Relaxed structures: Fd-3m Si(100) on Fd-3m ZnGa2O4(100)

5 cells of Si(100) on 2 of ZnGa2O4(100), with [01-3] along [001]; the film is strained by −3.1% and −3.1% in the plane and +2.7% along its normal. The learned potential PET-MAD placed the film on the substrate, for up to three pairs of terminations. DFT then relaxed up to 6 Å on each side of the interface, with the rest of the substrate held and the rest of the film rigid, and the same atoms of each slab alone.

The interface (Ga36H10O72Si85Zn18), relaxed in r2SCAN+rVV10:
221
Lattice="5.8848 5.8848 0 -5.8848 5.8848 0 0 0 57.6" pbc="T T F"
O 1.332 3.342 6.853
O 1.332 9.227 6.853
O -1.476 5.254 7.241
O 4.409 5.254 7.241
Ga -0.07 4.226 7.324
Ga -0.07 10.111 7.324
Zn 2.412 2.984 8.32
Zn 2.412 8.868 8.32
Ga -1.542 5.882 9.042
Ga 4.343 5.882 9.042
O -0.055 1.241 9.17
O -0.055 7.126 9.17
O 0.041 4.487 9.257
O -3.038 7.221 9.259
O 2.846 7.221 9.259
O 0.041 10.371 9.257
O -3.064 4.586 9.396
O 2.821 4.586 9.396
Ga -4.55 5.909 9.486
Ga 1.335 5.909 9.486
Zn -0.014 2.815 10.323
Zn -0.014 8.7 10.323
O -1.639 5.894 11.202
O 4.246 5.894 11.202
O -1.614 2.94 11.438
O 1.618 2.926 11.439
Ga -2.931 4.426 11.354
Ga 2.954 4.426 11.354
O -4.287 5.915 11.364
O 1.597 5.915 11.364
Ga -2.916 7.355 11.354
Ga 2.969 7.355 11.354
O -1.614 8.825 11.438
O 1.618 8.811 11.439
Zn -0.081 5.884 12.399
Zn 5.804 5.884 12.399
O -2.942 4.279 13.333
O 2.942 4.279 13.333
O -2.942 7.49 13.333
O 2.942 7.49 13.333
Ga -1.471 2.942 13.428
Ga 1.471 2.942 13.428
Ga -1.471 8.827 13.428
Ga 1.471 8.827 13.428
O 0 1.605 13.523
O 0 4.279 13.523
O 0 7.49 13.523
O 0 10.164 13.523
Zn -2.942 5.885 14.469
Zn 2.942 5.885 14.469
O -1.337 2.942 15.414
O 1.337 2.942 15.414
O -1.337 8.827 15.414
O 1.337 8.827 15.414
Ga 0 1.471 15.509
Ga 0 4.414 15.509
Ga 0 7.356 15.509
Ga 0 10.298 15.509
O -4.548 5.885 15.604
O -1.337 5.885 15.604
O 1.337 5.885 15.604
O 4.548 5.885 15.604
Zn -2.942 2.942 16.549
Zn 2.942 2.942 16.549
O 0 1.337 17.494
O 0 4.548 17.494
O 0 7.222 17.494
O 0 10.433 17.494
Ga -4.414 5.885 17.589
Ga -1.471 5.885 17.589
Ga 1.471 5.885 17.589
Ga 4.414 5.885 17.589
O -2.942 4.548 17.684
O 2.942 4.548 17.684
O -2.942 7.222 17.684
O 2.942 7.222 17.684
Zn 0 2.942 18.63
Zn 0 8.827 18.63
O -4.279 5.885 19.575
O -1.605 5.885 19.575
O 1.605 5.885 19.575
O 4.279 5.885 19.575
Ga -2.942 4.414 19.67
Ga 2.942 4.414 19.67
Ga -2.942 7.356 19.67
Ga 2.942 7.356 19.67
O -1.605 2.942 19.765
O 1.605 2.942 19.765
O -1.605 8.827 19.765
O 1.606 8.827 19.765
Zn 0.002 5.846 20.713
Zn 0.001 11.713 20.701
O 0.032 1.612 21.73
Ga -1.462 2.968 21.728
Ga 1.475 2.975 21.733
O -2.947 4.284 21.662
O 2.956 4.28 21.657
O -2.918 7.494 21.651
O 2.927 7.504 21.653
O -0.009 7.478 21.824
Ga -1.469 8.834 21.755
Ga 1.469 8.837 21.778
O 0.004 4.271 21.87
O 0.007 10.13 21.867
Zn -2.811 5.893 22.781
Zn 2.996 5.896 22.779
Ga 0.024 1.4 23.625
O -1.342 2.867 23.682
O 1.345 2.855 23.683
Ga -0.048 7.249 23.732
O 4.679 5.903 23.756
O -1.353 8.79 23.818
O 1.257 8.787 23.801
O 1.343 5.814 23.948
Ga -0.069 10.283 23.927
Ga -0.044 4.342 24.005
O -1.266 5.833 23.981
O -4.459 5.878 23.969
Zn 2.852 3.058 24.917
Zn 3.021 8.444 24.889
Ga -3.859 5.543 25.712
Ga 2.16 6.357 25.655
O 0.13 3.651 25.774
O 0.075 10.68 25.923
O 3.254 4.798 25.97
O -3.03 7.301 26.053
Si 4.639 5.038 26.898
Si -0.598 3.344 27.185
Si -2.957 3.903 27.22
Si 0.375 6.677 27.245
Si -1.976 7.318 27.384
Si -0.772 1.163 28.187
Si 1.597 8.263 28.463
Si -1.789 9.345 28.52
Si 0.409 4.812 28.659
Si -2.947 5.739 28.738
Si 2.279 4.11 29.846
Si -4.903 6.495 29.755
Si 3.419 7.571 29.78
Si -0.05 8.891 29.967
Si -1.244 5.257 30.177
Si 1.644 2.337 31.231
Si -1.899 3.4 31.319
Si 2.847 5.862 31.269
Si 0.491 10.678 31.297
Si -0.664 7.125 31.356
Si -0.105 2.934 32.686
Si -3.636 4.111 32.686
Si 4.603 5.288 32.686
Si 1.072 6.465 32.686
Si -2.459 7.642 32.686
Si -0.693 1.169 34.081
Si 0.484 4.7 34.081
Si -3.047 5.877 34.081
Si 1.661 8.231 34.081
Si -1.87 9.408 34.081
Si 2.249 4.111 35.476
Si -1.282 5.288 35.476
Si -4.813 6.465 35.476
Si 3.426 7.642 35.476
Si -0.105 8.819 35.476
Si 1.66 2.346 36.871
Si -1.87 3.523 36.871
Si 2.837 5.877 36.871
Si -0.693 7.054 36.871
Si 0.483 10.585 36.871
Si -0.105 2.934 38.266
Si -3.636 4.111 38.266
Si 4.603 5.288 38.266
Si 1.072 6.465 38.266
Si -2.459 7.642 38.266
Si -0.693 1.169 39.66
Si 0.484 4.7 39.66
Si -3.047 5.877 39.66
Si 1.661 8.231 39.66
Si -1.87 9.408 39.66
Si 2.249 4.111 41.056
Si -1.282 5.288 41.056
Si -4.813 6.465 41.056
Si 3.426 7.642 41.056
Si -0.105 8.819 41.056
Si 1.66 2.346 42.45
Si -1.87 3.523 42.45
Si 2.837 5.877 42.45
Si -0.693 7.054 42.45
Si 0.483 10.585 42.45
Si -0.105 2.934 43.845
Si -3.636 4.111 43.845
Si 4.603 5.288 43.845
Si 1.072 6.465 43.845
Si -2.459 7.642 43.845
Si -0.695 1.17 45.235
Si 0.482 4.701 45.235
Si -3.049 5.878 45.235
Si 1.659 8.232 45.235
Si -1.872 9.409 45.235
Si 2.257 4.142 46.626
Si -1.274 5.319 46.626
Si -4.805 6.496 46.626
Si 3.434 7.673 46.626
Si -0.097 8.85 46.626
Si 1.666 2.38 48.014
Si -1.865 3.557 48.014
Si 2.843 5.911 48.014
Si -0.688 7.088 48.014
Si 0.489 10.619 48.014
Si -0.206 2.65 49.342
Si -3.736 3.827 49.342
Si 4.502 5.004 49.342
Si 0.971 6.181 49.342
Si -2.56 7.358 49.342
H -0.674 1.251 49.523
H 0.503 4.782 49.523
H -3.027 5.959 49.523
H 1.68 8.313 49.523
H -1.85 9.49 49.523
H -0.046 3.129 50.737
H -3.577 4.306 50.737
H 4.662 5.483 50.737
H 1.131 6.66 50.737
H -2.4 7.837 50.737

The strained slab of Fd-3m Si(100) alone (H10Si85), relaxed in r2SCAN+rVV10:
95
Lattice="5.8848 5.8848 0 -5.8848 5.8848 0 0 0 38.4" pbc="T T F"
Si -3.152 3.965 7.379
Si 3.917 5.531 7.354
Si 0.736 6.649 7.496
Si -1.061 3.264 8.123
Si -1.423 7.38 8.052
Si -0.785 1.067 8.824
Si -2.938 5.799 8.843
Si -1.717 9.569 8.815
Si 0.464 4.818 8.917
Si 1.704 8.305 8.873
Si 2.286 4.11 10.198
Si -4.769 6.518 10.16
Si 3.386 7.623 10.321
Si -0.003 8.977 10.306
Si -1.248 5.352 10.419
Si 1.698 2.366 11.628
Si -1.848 3.522 11.702
Si 2.863 5.839 11.68
Si -0.618 7.176 11.693
Si 0.558 10.717 11.692
Si -0.059 2.982 13.069
Si -3.59 4.159 13.069
Si 4.649 5.336 13.069
Si 1.118 6.513 13.069
Si -2.413 7.69 13.069
Si -0.647 1.217 14.464
Si 0.53 4.748 14.464
Si -3.001 5.925 14.464
Si 1.707 8.278 14.464
Si -1.824 9.455 14.464
Si 2.295 4.159 15.858
Si -1.236 5.336 15.858
Si -4.766 6.513 15.858
Si 3.472 7.69 15.858
Si -0.059 8.867 15.858
Si 1.707 2.394 17.253
Si -1.824 3.571 17.253
Si 2.884 5.925 17.253
Si -0.647 7.102 17.253
Si 0.53 10.632 17.253
Si -0.059 2.982 18.648
Si -3.59 4.159 18.648
Si 4.649 5.336 18.648
Si 1.118 6.513 18.648
Si -2.413 7.69 18.648
Si -0.647 1.217 20.043
Si 0.53 4.748 20.043
Si -3.001 5.925 20.043
Si 1.707 8.278 20.043
Si -1.824 9.455 20.043
Si 2.295 4.159 21.438
Si -1.236 5.336 21.438
Si -4.766 6.513 21.438
Si 3.472 7.69 21.438
Si -0.059 8.867 21.438
Si 1.707 2.394 22.833
Si -1.824 3.571 22.833
Si 2.884 5.925 22.833
Si -0.647 7.102 22.833
Si 0.53 10.632 22.833
Si -0.059 2.982 24.228
Si -3.59 4.159 24.228
Si 4.649 5.336 24.228
Si 1.118 6.513 24.228
Si -2.413 7.69 24.228
Si -0.649 1.218 25.617
Si 0.528 4.748 25.617
Si -3.002 5.925 25.617
Si 1.705 8.279 25.617
Si -1.825 9.456 25.617
Si 2.303 4.19 27.009
Si -1.228 5.367 27.009
Si -4.759 6.544 27.009
Si 3.48 7.721 27.009
Si -0.051 8.898 27.009
Si 1.712 2.428 28.397
Si -1.818 3.605 28.397
Si 2.89 5.958 28.397
Si -0.641 7.136 28.397
Si 0.536 10.666 28.397
Si -0.159 2.698 29.725
Si -3.69 3.875 29.725
Si 4.548 5.052 29.725
Si 1.018 6.229 29.725
Si -2.513 7.406 29.725
H -0.627 1.299 29.906
H 0.55 4.83 29.906
H -2.981 6.007 29.906
H 1.727 8.361 29.906
H -1.804 9.538 29.906
H 0 3.177 31.12
H -3.531 4.354 31.12
H 4.708 5.531 31.12
H 1.177 6.708 31.12
H -2.354 7.885 31.12

The interface (Ga36H10O72Si85Zn18), relaxed in r2SCAN+rVV10:
221
Lattice="5.8848 5.8848 0 -5.8848 5.8848 0 0 0 57.6" pbc="T T F"
O 1.43 2.676 6.826
O -1.661 3.878 6.845
O 1.43 8.561 6.826
O -1.661 9.763 6.845
Ga -0.043 3.439 7.189
Ga -0.043 9.323 7.189
Zn -2.963 2.997 7.882
Zn 2.922 2.997 7.882
O 0.058 4.543 8.935
O 0.058 10.428 8.935
O -0.057 1.24 8.984
O -0.057 7.125 8.984
Ga -1.454 5.833 9.132
Ga 4.431 5.833 9.132
O -2.935 7.192 9.108
O 2.95 7.193 9.108
O -2.989 4.616 9.19
O 2.896 4.616 9.19
Ga -4.465 5.943 9.186
Ga 1.42 5.943 9.186
Zn 0.006 2.873 10.113
Zn 0.006 8.758 10.113
O -4.28 5.912 11.12
O -1.612 5.873 11.091
O 1.605 5.912 11.12
O 4.273 5.873 11.091
Ga -2.921 7.365 11.144
Ga 2.963 7.365 11.144
O -1.606 2.945 11.238
O 1.61 2.937 11.242
Ga -2.958 4.418 11.163
Ga 2.927 4.418 11.163
O -1.606 8.83 11.238
O 1.61 8.822 11.242
Zn -0.013 5.886 12.227
Zn 5.872 5.886 12.227
O -2.942 4.279 13.139
O 2.942 4.279 13.139
O -2.942 7.49 13.139
O 2.942 7.49 13.139
Ga -1.471 2.942 13.234
Ga 1.471 2.942 13.234
Ga -1.471 8.827 13.234
Ga 1.471 8.827 13.234
O 0 1.605 13.329
O 0 4.279 13.329
O 0 7.49 13.329
O 0 10.164 13.329
Zn -2.942 5.885 14.275
Zn 2.942 5.885 14.275
O -1.337 2.942 15.22
O 1.337 2.942 15.22
O -1.337 8.827 15.22
O 1.337 8.827 15.22
Ga 0 1.471 15.315
Ga 0 4.414 15.315
Ga 0 7.356 15.315
Ga 0 10.298 15.315
O -4.548 5.885 15.41
O -1.337 5.885 15.41
O 1.337 5.885 15.41
O 4.548 5.885 15.41
Zn -2.942 2.942 16.355
Zn 2.942 2.942 16.355
O 0 1.337 17.301
O 0 4.548 17.301
O 0 7.222 17.301
O 0 10.433 17.301
Ga -4.414 5.885 17.396
Ga -1.471 5.885 17.396
Ga 1.471 5.885 17.396
Ga 4.414 5.885 17.396
O -2.942 4.548 17.49
O 2.942 4.548 17.49
O -2.942 7.222 17.49
O 2.942 7.222 17.49
Zn 0 2.942 18.436
Zn 0 8.827 18.436
O -4.279 5.885 19.381
O -1.605 5.885 19.381
O 1.605 5.885 19.381
O 4.279 5.885 19.381
Ga -2.942 4.414 19.476
Ga 2.942 4.414 19.476
Ga -2.942 7.356 19.476
Ga 2.942 7.356 19.476
O -1.605 2.942 19.571
O 1.605 2.942 19.571
O -1.605 8.827 19.571
O 1.606 8.827 19.571
Zn 0.002 0.046 20.523
Zn 0.001 5.875 20.494
O -2.932 4.27 21.456
O 2.936 4.276 21.474
O -2.927 7.514 21.471
O 2.937 7.476 21.474
Ga -1.464 8.829 21.524
Ga 1.498 8.806 21.54
O 0.028 10.121 21.542
Ga 1.448 2.945 21.569
Ga -1.473 2.953 21.55
O 0.024 7.483 21.634
O -0.028 1.645 21.669
O -0.008 4.305 21.651
Zn -2.827 5.89 22.604
Zn 2.965 5.878 22.641
Ga 0.078 10.375 23.444
O 1.271 3.043 23.547
O -4.516 5.905 23.538
O -1.388 2.989 23.564
Ga -0.068 4.458 23.635
O 4.619 5.78 23.611
Ga 0.002 7.328 23.569
O 1.318 8.811 23.578
O -1.258 8.851 23.555
Ga -0.156 1.438 23.703
O -1.234 5.927 23.733
O 1.361 5.89 23.94
Zn 2.959 3.142 24.463
Zn -2.932 3.13 24.806
Ga -4.599 6.465 25.529
O 3.353 7.18 25.698
O -3.916 4.643 25.755
Ga 1.828 6.042 25.829
O -3.174 7.674 25.954
O 2.761 4.355 26.105
Si -0.818 3.614 26.992
Si 2.753 2.988 27.124
Si 4.199 7.254 27.175
Si 0.698 7.789 27.257
Si 1.521 10.105 27.312
Si -0.137 11.586 28.235
Si -1.298 8.125 28.429
Si 0.948 3.34 28.515
Si -2.408 4.395 28.568
Si 2.366 6.992 28.698
Si 0.525 1.481 29.829
Si -1.886 6.309 29.802
Si -0.717 9.895 29.832
Si 1.664 5.108 29.872
Si 2.896 8.692 30.131
Si -0.118 5.721 31.244
Si -1.176 2.12 31.321
Si 3.418 4.522 31.278
Si -3.608 6.863 31.267
Si 1.018 9.277 31.306
Si -0.683 3.935 32.674
Si -4.214 5.112 32.674
Si 4.024 6.289 32.674
Si 0.493 7.466 32.674
Si -3.037 8.643 32.674
Si 1.082 3.347 34.069
Si -2.449 4.524 34.069
Si 2.259 6.878 34.069
Si -1.272 8.055 34.069
Si -0.095 11.586 34.069
Si 0.494 1.582 35.464
Si 1.67 5.112 35.464
Si -1.86 6.289 35.464
Si 2.847 8.643 35.464
Si -0.683 9.82 35.464
Si -1.272 2.17 36.859
Si 3.436 4.524 36.859
Si -0.095 5.701 36.859
Si -3.626 6.878 36.859
Si 1.082 9.232 36.859
Si -0.683 3.935 38.254
Si -4.214 5.112 38.254
Si 4.024 6.289 38.254
Si 0.493 7.466 38.254
Si -3.037 8.643 38.254
Si 1.082 3.347 39.649
Si -2.449 4.524 39.649
Si 2.259 6.878 39.649
Si -1.272 8.055 39.649
Si -0.095 11.586 39.649
Si 0.494 1.582 41.044
Si 1.67 5.112 41.044
Si -1.86 6.289 41.044
Si 2.847 8.643 41.044
Si -0.683 9.82 41.044
Si -1.272 2.17 42.439
Si 3.436 4.524 42.439
Si -0.095 5.701 42.439
Si -3.626 6.878 42.439
Si 1.082 9.232 42.439
Si -0.683 3.935 43.834
Si -4.214 5.112 43.834
Si 4.024 6.289 43.834
Si 0.493 7.466 43.834
Si -3.037 8.643 43.834
Si 1.083 3.348 45.223
Si -2.448 4.525 45.223
Si 2.26 6.879 45.223
Si -1.271 8.056 45.223
Si -0.094 11.587 45.223
Si 0.524 1.574 46.615
Si 1.701 5.104 46.615
Si -1.83 6.281 46.615
Si 2.878 8.635 46.615
Si -0.653 9.812 46.615
Si -1.238 2.164 48.002
Si 3.47 4.518 48.002
Si -0.061 5.695 48.002
Si -3.592 6.872 48.002
Si 1.116 9.226 48.002
Si 2.563 2.859 49.33
Si -0.968 4.036 49.33
Si -4.499 5.213 49.33
Si 3.74 6.39 49.33
Si 0.209 7.567 49.33
H 1.165 3.327 49.511
H -2.366 4.504 49.511
H 2.341 6.858 49.511
H -1.189 8.035 49.511
H -0.012 11.566 49.511
H -0.489 3.877 50.725
H -4.02 5.054 50.725
H 4.219 6.231 50.725
H 0.688 7.408 50.725
H -2.843 8.585 50.725
